Relaxed structures from a DFT study of Si on Ga's site at the Ga core of the 30° Shockley partial in GaAs (F-43m)

They can include metastable forms and reference structures, such as a clean host or a free molecule. Learned potentials proposed many of the starting structures, and made any amorphous part.

The defect in the perfect supercell (As288Ga287Si, charge -1), relaxed in r2SCAN:
576
Lattice="20.8284 -19.6372 0 20.8284 19.6372 0 0 0 16.0337" pbc="T T T"
As 20.829 -17.182 0
Ga 23.142 -16.365 0
As 16.197 -13.911 0.001
As 23.14 -13.911 0.001
Ga 18.512 -13.093 0.001
Ga 25.454 -13.092 -0.001
As 11.57 -10.639 0
As 18.511 -10.638 0.001
As 25.45 -10.64 0.002
Ga 13.884 -9.82 0
Ga 20.826 -9.82 0.001
As 13.885 -7.365 0
As 20.825 -7.366 0.001
Ga 23.141 -6.55 0.001
Ga 9.258 -6.546 0
Ga 16.199 -6.546 0
As 9.258 -4.091 0
As 16.2 -4.091 0
As 23.143 -4.095 0
As 30.069 -4.135 0
As 37.038 -4.088 0.006
Ga 4.628 -3.274 0
Ga 11.572 -3.271 0
Ga 18.515 -3.274 0
Ga 32.367 -3.295 0.013
As 4.629 -0.819 0
As 11.572 -0.817 0
As 18.515 -0.819 0
As 25.459 -0.825 0
As 39.347 -0.815 -0.001
Ga 0.001 0 0
Ga 6.942 0.001 0
Ga 13.886 0.004 0
Ga 20.831 -0.002 0
Ga 27.776 -0.009 0
As 27.772 2.448 0
As 6.942 2.454 0
As 13.885 2.457 0
As 20.829 2.452 0
As 34.711 2.452 0.002
Ga 9.255 3.276 0
Ga 16.2 3.276 0
Ga 23.144 3.27 0
Ga 30.087 3.266 -0.001
Ga 37.026 3.27 0
As 9.252 5.727 -0.002
As 16.199 5.729 0
As 23.143 5.725 0
As 30.085 5.723 0
Ga 18.514 6.546 0.001
Ga 25.457 6.543 0
Ga 32.399 6.543 0
As 18.515 8.998 0.003
As 25.458 8.998 0
Ga 20.827 9.818 0.001
Ga 27.771 9.817 0
As 13.877 12.257 0.02
As 20.836 12.273 0.004
As 27.773 12.272 0
Ga 16.201 13.084 0.009
Ga 23.147 13.089 0.002
As 23.144 15.544 0
Ga 18.515 16.366 0.008
Ga 19.669 -16.367 2.004
As 19.669 -13.912 2.005
As 26.613 -13.909 2.004
Ga 15.04 -13.093 2.005
Ga 21.983 -13.093 2.005
As 15.04 -10.638 2.005
As 21.981 -10.639 2.006
As 28.928 -10.633 1.999
Ga 10.414 -9.82 2.004
Ga 17.354 -9.82 2.005
Ga 24.297 -9.821 2.004
As 10.415 -7.365 2.004
As 17.354 -7.365 2.005
As 24.297 -7.367 2.005
As 31.21 -7.36 1.978
Ga 26.617 -6.555 1.996
Ga 12.729 -6.545 2.004
Ga 19.669 -6.547 2.005
Ga 33.518 -6.547 2.006
As 5.788 -4.092 2.004
As 12.729 -4.091 2.004
As 19.671 -4.093 2.005
As 26.611 -4.098 2.005
As 33.56 -4.093 2.005
Ga 8.101 -3.272 2.004
Ga 15.043 -3.271 2.004
Ga 21.987 -3.277 2.004
Ga 28.93 -3.291 1.995
Ga 35.881 -3.275 2.002
As 1.16 -0.819 2.005
As 8.101 -0.817 2.004
As 15.043 -0.817 2.004
As 21.987 -0.822 2.004
As 28.932 -0.831 2.002
As 35.869 -0.819 2.004
Ga 3.472 0 2.005
Ga 10.415 0.004 2.004
Ga 17.358 0.001 2.004
Ga 24.303 -0.006 2.003
Ga 31.247 -0.009 1.999
Ga 38.184 -0.004 2.002
As 24.301 2.45 2.004
As 31.242 2.449 2.004
As 3.472 2.454 2.005
As 10.415 2.457 2.004
As 17.357 2.455 2.004
As 38.184 2.452 2.005
Ga 5.786 3.275 2.004
Ga 12.729 3.282 2.003
Ga 19.673 3.271 2.005
Ga 26.616 3.268 2.004
Ga 33.555 3.27 2.005
As 12.726 5.735 1.999
As 19.672 5.725 2.005
As 26.615 5.723 2.004
As 33.555 5.726 2.005
Ga 21.986 6.544 2.005
Ga 28.929 6.542 2.004
Ga 8.1 6.552 2.002
Ga 15.042 6.554 2.004
As 15.04 9.008 1.996
As 21.987 8.998 2.005
As 28.929 8.997 2.004
Ga 10.421 9.826 1.996
Ga 17.359 9.823 2.008
Ga 24.3 9.816 2.005
As 17.385 12.272 2.016
As 24.305 12.271 2.006
Ga 19.687 13.086 2.016
Ga 26.617 13.091 2.005
As 19.68 15.543 2.007
Ga 21.989 16.362 2.006
As 20.827 -17.185 4.009
Ga 23.141 -16.366 4.009
As 16.197 -13.912 4.009
As 23.141 -13.911 4.009
Ga 18.511 -13.094 4.009
Ga 25.456 -13.091 4.008
As 11.57 -10.638 4.009
As 18.511 -10.639 4.009
As 25.456 -10.638 4.008
Ga 13.883 -9.819 4.009
Ga 20.825 -9.821 4.009
Ga 27.773 -9.82 4.005
As 13.884 -7.364 4.009
As 20.825 -7.366 4.009
As 27.767 -7.366 4.009
Ga 23.141 -6.55 4.008
Ga 30.086 -6.555 3.998
Ga 9.26 -6.546 4.008
Ga 16.198 -6.546 4.009
As 9.259 -4.091 4.008
As 16.199 -4.091 4.009
As 23.141 -4.095 4.009
As 30.084 -4.098 4.006
As 37.029 -4.097 4.01
Ga 4.632 -3.273 4.01
Ga 11.572 -3.271 4.008
Ga 18.514 -3.274 4.008
Ga 25.458 -3.28 4.008
Ga 32.4 -3.281 4.006
As 4.631 -0.819 4.009
As 11.572 -0.817 4.008
As 18.515 -0.819 4.009
As 25.459 -0.824 4.008
As 32.399 -0.824 4.008
As 39.342 -0.822 4.008
Ga 6.944 0.002 4.009
Ga 13.886 0.004 4.008
Ga 20.831 -0.003 4.008
Ga 27.776 -0.009 4.005
Ga 34.713 -0.005 4.008
As 27.772 2.448 4.008
As 6.944 2.456 4.009
As 13.885 2.458 4.008
As 20.83 2.451 4.008
As 34.712 2.452 4.009
Ga 9.258 3.278 4.008
Ga 16.2 3.276 4.009
Ga 23.145 3.269 4.008
Ga 30.086 3.267 4.008
Ga 37.026 3.269 4.009
As 9.257 5.73 4.007
As 16.199 5.729 4.008
As 23.144 5.723 4.008
As 30.085 5.724 4.009
Ga 18.515 6.543 4.01
Ga 25.458 6.542 4.009
Ga 32.398 6.544 4.009
Ga 11.572 6.551 4.007
As 11.569 9.003 4.006
As 18.515 8.995 4.01
As 25.459 8.996 4.008
Ga 13.883 9.821 4.004
Ga 20.829 9.815 4.01
Ga 27.772 9.816 4.008
As 13.884 12.275 3.998
As 20.843 12.27 4.016
As 27.776 12.271 4.008
Ga 16.205 13.084 4.003
Ga 23.152 13.089 4.013
As 23.148 15.544 4.01
Ga 18.514 16.358 4.008
Ga 20.827 19.634 4.008
Ga 19.669 -16.367 6.013
As 19.669 -13.912 6.013
As 26.614 -13.909 6.013
Ga 15.04 -13.094 6.013
Ga 21.983 -13.093 6.013
As 15.04 -10.638 6.013
As 21.983 -10.639 6.013
As 28.928 -10.635 6.013
Ga 10.413 -9.819 6.013
Ga 17.354 -9.82 6.013
Ga 24.3 -9.821 6.013
As 10.415 -7.364 6.013
As 17.354 -7.365 6.013
As 24.296 -7.366 6.013
As 31.242 -7.363 6.013
Ga 26.613 -6.551 6.013
Ga 33.562 -6.553 6.013
Ga 12.728 -6.545 6.013
Ga 19.669 -6.548 6.013
As 5.791 -4.092 6.013
As 12.729 -4.09 6.013
As 19.669 -4.093 6.013
As 26.615 -4.095 6.013
As 33.556 -4.096 6.013
Ga 8.103 -3.271 6.013
Ga 15.043 -3.271 6.013
Ga 21.985 -3.277 6.013
Ga 28.933 -3.282 6.013
Ga 35.871 -3.281 6.013
As 1.158 -0.821 6.013
As 8.102 -0.817 6.013
As 15.043 -0.817 6.013
As 21.987 -0.822 6.013
As 28.929 -0.825 6.013
As 35.87 -0.823 6.013
Ga 3.471 -0.001 6.013
Ga 10.416 0.004 6.013
Ga 17.358 0.001 6.013
Ga 24.304 -0.005 6.013
Ga 31.244 -0.007 6.013
Ga 38.184 -0.006 6.013
As 31.242 2.45 6.013
As 3.472 2.454 6.013
As 10.415 2.457 6.013
As 17.357 2.454 6.013
As 24.301 2.45 6.013
As 38.184 2.451 6.013
Ga 5.786 3.275 6.013
Ga 12.73 3.278 6.013
Ga 19.673 3.27 6.013
Ga 26.617 3.266 6.013
Ga 33.555 3.27 6.013
As 12.728 5.73 6.013
As 19.673 5.722 6.013
As 26.615 5.722 6.013
As 33.555 5.725 6.013
Ga 8.102 6.549 6.013
Ga 21.987 6.542 6.013
Ga 28.928 6.542 6.013
Ga 15.042 6.551 6.013
As 15.041 9.004 6.013
As 21.988 8.996 6.013
As 28.929 8.998 6.013
Ga 10.417 9.821 6.013
Ga 17.357 9.817 6.013
Ga 24.302 9.815 6.013
As 17.355 12.271 6.013
As 24.313 12.27 6.013
Ga 19.671 13.087 6.013
Ga 26.623 13.09 6.013
As 19.673 15.543 6.013
Ga 21.986 16.361 6.013
As 20.827 -17.185 8.017
Ga 23.141 -16.366 8.017
As 16.197 -13.912 8.017
As 23.141 -13.911 8.017
Ga 18.511 -13.094 8.017
Ga 25.456 -13.091 8.018
As 11.57 -10.638 8.017
As 18.511 -10.639 8.017
As 25.456 -10.638 8.018
Ga 13.883 -9.819 8.017
Ga 20.825 -9.821 8.017
Ga 27.773 -9.82 8.021
As 13.884 -7.364 8.017
As 20.825 -7.366 8.017
As 27.767 -7.366 8.017
Ga 23.141 -6.55 8.018
Ga 30.086 -6.555 8.028
Ga 9.26 -6.546 8.018
Ga 16.198 -6.546 8.017
As 9.259 -4.091 8.018
As 16.199 -4.091 8.017
As 23.141 -4.095 8.016
As 30.084 -4.098 8.019
As 37.029 -4.097 8.016
Ga 4.632 -3.273 8.016
Ga 11.572 -3.271 8.017
Ga 18.514 -3.274 8.017
Ga 25.458 -3.28 8.018
Ga 32.4 -3.281 8.02
As 4.631 -0.819 8.017
As 11.572 -0.817 8.017
As 18.515 -0.819 8.017
As 25.459 -0.824 8.018
As 32.4 -0.824 8.018
As 39.342 -0.822 8.018
Ga 6.944 0.002 8.017
Ga 13.886 0.004 8.018
Ga 20.831 -0.003 8.017
Ga 27.776 -0.009 8.021
Ga 34.713 -0.005 8.018
As 27.772 2.448 8.018
As 6.944 2.456 8.017
As 13.885 2.458 8.018
As 20.83 2.451 8.017
As 34.712 2.452 8.017
Ga 9.258 3.278 8.018
Ga 16.2 3.276 8.017
Ga 23.145 3.269 8.017
Ga 30.086 3.267 8.018
Ga 37.026 3.269 8.017
As 9.257 5.73 8.019
As 16.199 5.729 8.017
As 23.144 5.723 8.018
As 30.085 5.724 8.017
Ga 18.515 6.543 8.016
Ga 25.458 6.542 8.017
Ga 32.398 6.544 8.017
Ga 11.572 6.551 8.019
As 11.569 9.003 8.02
As 18.515 8.995 8.016
As 25.459 8.996 8.017
Ga 13.884 9.821 8.022
Ga 20.829 9.815 8.016
Ga 27.772 9.816 8.017
As 13.884 12.275 8.027
As 20.843 12.27 8.009
As 27.776 12.271 8.018
Ga 16.205 13.084 8.022
Ga 23.152 13.089 8.013
As 23.148 15.544 8.016
Ga 18.514 16.358 8.018
Ga 20.827 19.634 8.018
Ga 19.669 -16.367 10.022
As 19.669 -13.912 10.021
As 26.613 -13.909 10.022
Ga 15.04 -13.093 10.021
Ga 21.983 -13.093 10.021
As 15.04 -10.638 10.021
As 21.981 -10.639 10.02
As 28.928 -10.633 10.027
Ga 10.414 -9.82 10.022
Ga 17.355 -9.82 10.021
Ga 24.296 -9.821 10.022
As 10.415 -7.365 10.022
As 17.354 -7.365 10.021
As 24.297 -7.367 10.021
As 31.21 -7.36 10.048
Ga 26.618 -6.555 10.03
Ga 12.729 -6.545 10.022
Ga 19.669 -6.548 10.021
Ga 33.519 -6.548 10.02
As 5.788 -4.092 10.022
As 12.729 -4.091 10.022
As 19.671 -4.093 10.021
As 26.611 -4.098 10.021
As 33.56 -4.093 10.021
Ga 8.101 -3.272 10.021
Ga 15.043 -3.272 10.021
Ga 21.987 -3.277 10.022
Ga 28.93 -3.291 10.031
Ga 35.88 -3.275 10.024
As 1.16 -0.819 10.021
As 8.101 -0.817 10.021
As 15.043 -0.817 10.021
As 21.987 -0.822 10.022
As 28.932 -0.831 10.024
As 35.869 -0.819 10.022
Ga 3.472 0 10.021
Ga 10.415 0.004 10.021
Ga 17.358 0.001 10.021
Ga 24.303 -0.006 10.022
Ga 31.247 -0.009 10.027
Ga 38.184 -0.004 10.023
As 24.301 2.45 10.022
As 31.242 2.449 10.022
As 3.472 2.454 10.021
As 10.415 2.457 10.022
As 17.357 2.455 10.021
As 38.184 2.452 10.021
Ga 5.786 3.275 10.021
Ga 12.729 3.282 10.023
Ga 19.673 3.271 10.021
Ga 26.616 3.268 10.022
Ga 33.555 3.27 10.021
As 12.726 5.735 10.027
As 19.672 5.725 10.021
As 26.615 5.723 10.022
As 33.555 5.726 10.021
Ga 21.986 6.544 10.021
Ga 28.929 6.542 10.022
Ga 8.1 6.552 10.023
Ga 15.042 6.554 10.022
As 15.04 9.008 10.03
As 21.987 8.998 10.021
As 28.929 8.997 10.022
Ga 10.421 9.826 10.03
Ga 17.359 9.823 10.018
Ga 24.3 9.816 10.021
As 17.385 12.272 10.009
As 24.305 12.271 10.02
Ga 19.687 13.086 10.009
Ga 26.617 13.091 10.021
As 19.68 15.543 10.019
Ga 21.989 16.362 10.02
As 20.829 -17.182 12.025
Ga 23.142 -16.365 12.025
As 16.197 -13.911 12.025
As 23.14 -13.911 12.025
Ga 18.512 -13.093 12.025
Ga 25.454 -13.092 12.026
As 11.57 -10.639 12.026
As 18.511 -10.638 12.025
As 25.45 -10.641 12.024
Ga 13.884 -9.82 12.025
Ga 20.826 -9.82 12.025
Ga 27.764 -9.817 12.034
As 13.885 -7.365 12.026
As 20.825 -7.366 12.024
As 27.771 -7.368 12.028
Ga 23.141 -6.55 12.025
Ga 9.258 -6.546 12.026
Ga 16.199 -6.546 12.026
As 9.258 -4.091 12.026
As 16.2 -4.091 12.026
As 23.143 -4.095 12.026
As 30.069 -4.135 12.026
As 37.038 -4.088 12.019
Ga 4.628 -3.274 12.026
Ga 11.572 -3.271 12.025
Ga 18.515 -3.274 12.025
Ga 25.461 -3.282 12.029
Ga 32.367 -3.295 12.013
As 4.629 -0.819 12.025
As 11.572 -0.817 12.026
As 18.515 -0.819 12.025
As 25.459 -0.825 12.026
As 32.404 -0.833 12.028
As 39.347 -0.815 12.027
Ga 0.001 0 12.025
Ga 6.942 0.001 12.025
Ga 13.886 0.004 12.025
Ga 20.831 -0.003 12.026
Ga 27.776 -0.009 12.026
Ga 34.718 -0.005 12.033
As 27.772 2.448 12.026
As 6.942 2.454 12.026
As 13.885 2.457 12.026
As 20.829 2.452 12.026
As 34.711 2.452 12.024
Ga 9.255 3.277 12.026
Ga 16.2 3.276 12.025
Ga 23.144 3.27 12.026
Ga 30.087 3.266 12.027
Ga 37.026 3.27 12.026
As 9.253 5.727 12.027
As 16.199 5.729 12.026
As 23.143 5.725 12.026
As 30.086 5.723 12.026
Ga 18.514 6.546 12.024
Ga 25.457 6.543 12.026
Ga 32.399 6.543 12.026
Ga 11.563 6.561 12.03
As 18.515 8.998 12.023
As 25.458 8.998 12.026
Ga 13.854 9.8 12.037
Ga 20.827 9.818 12.024
Ga 27.771 9.817 12.026
As 13.879 12.258 12.006
As 20.836 12.273 12.022
As 27.774 12.272 12.026
Ga 16.202 13.084 12.016
Ga 23.146 13.089 12.024
As 23.144 15.544 12.026
Ga 18.516 16.366 12.018
Ga 30.115 -6.612 12.144
As 11.539 9.007 12.053
Ga 19.674 -16.359 14.03
As 19.671 -13.906 14.03
As 26.612 -13.911 14.03
Ga 15.041 -13.094 14.03
Ga 21.985 -13.09 14.03
As 15.041 -10.638 14.03
As 21.982 -10.637 14.03
As 28.926 -10.635 14.03
Ga 10.414 -9.82 14.03
Ga 17.355 -9.82 14.03
Ga 24.297 -9.82 14.03
Ga 31.202 -9.688 14.03
As 10.415 -7.365 14.03
As 17.355 -7.365 14.03
As 24.293 -7.366 14.03
As 31.477 -7.283 14.03
Ga 26.613 -6.56 14.03
Ga 12.728 -6.545 14.03
Ga 19.67 -6.548 14.03
Si 34.841 -6.092 14.03
As 5.788 -4.092 14.03
As 12.729 -4.091 14.03
As 19.671 -4.093 14.03
As 26.618 -4.101 14.03
As 33.534 -4.076 14.03
Ga 8.1 -3.272 14.03
Ga 15.043 -3.271 14.03
Ga 21.987 -3.277 14.03
Ga 28.941 -3.285 14.03
Ga 35.867 -3.277 14.03
As 1.158 -0.821 14.03
As 8.101 -0.818 14.03
As 15.043 -0.817 14.03
As 21.987 -0.822 14.03
As 28.93 -0.827 14.03
As 35.89 -0.805 14.03
Ga 3.47 -0.002 14.03
Ga 10.415 0.003 14.03
Ga 17.358 0.001 14.03
Ga 24.304 -0.005 14.03
Ga 31.245 -0.013 14.03
Ga 38.191 0.013 14.03
As 31.244 2.446 14.03
As 3.47 2.452 14.03
As 10.414 2.457 14.03
As 17.357 2.455 14.03
As 24.301 2.45 14.03
As 38.191 2.464 14.03
Ga 5.783 3.274 14.03
Ga 12.728 3.28 14.03
Ga 19.672 3.273 14.03
Ga 26.616 3.267 14.03
Ga 33.556 3.268 14.03
As 12.725 5.732 14.03
As 19.671 5.727 14.03
As 26.615 5.723 14.03
As 33.555 5.725 14.03
Ga 21.985 6.545 14.03
Ga 28.928 6.542 14.03
Ga 8.096 6.556 14.03
Ga 15.04 6.551 14.03
As 15.046 9.001 14.03
As 21.986 8.999 14.03
As 28.928 8.998 14.03
Ga 17.365 9.824 14.03
Ga 24.299 9.817 14.03
As 17.369 12.27 14.03
As 24.304 12.272 14.03
Ga 19.676 13.082 14.03
Ga 26.616 13.09 14.03
As 19.668 15.542 14.03
Ga 21.979 16.36 14.03
Ga 30.114 -6.612 15.916
Ga 27.764 -9.817 16.025
As 27.771 -7.368 16.032
Ga 25.461 -3.282 16.031
As 32.404 -0.833 16.032
Ga 34.718 -0.005 16.026
Ga 11.562 6.561 16.029
As 11.538 9.007 16.006
Ga 13.854 9.799 16.022
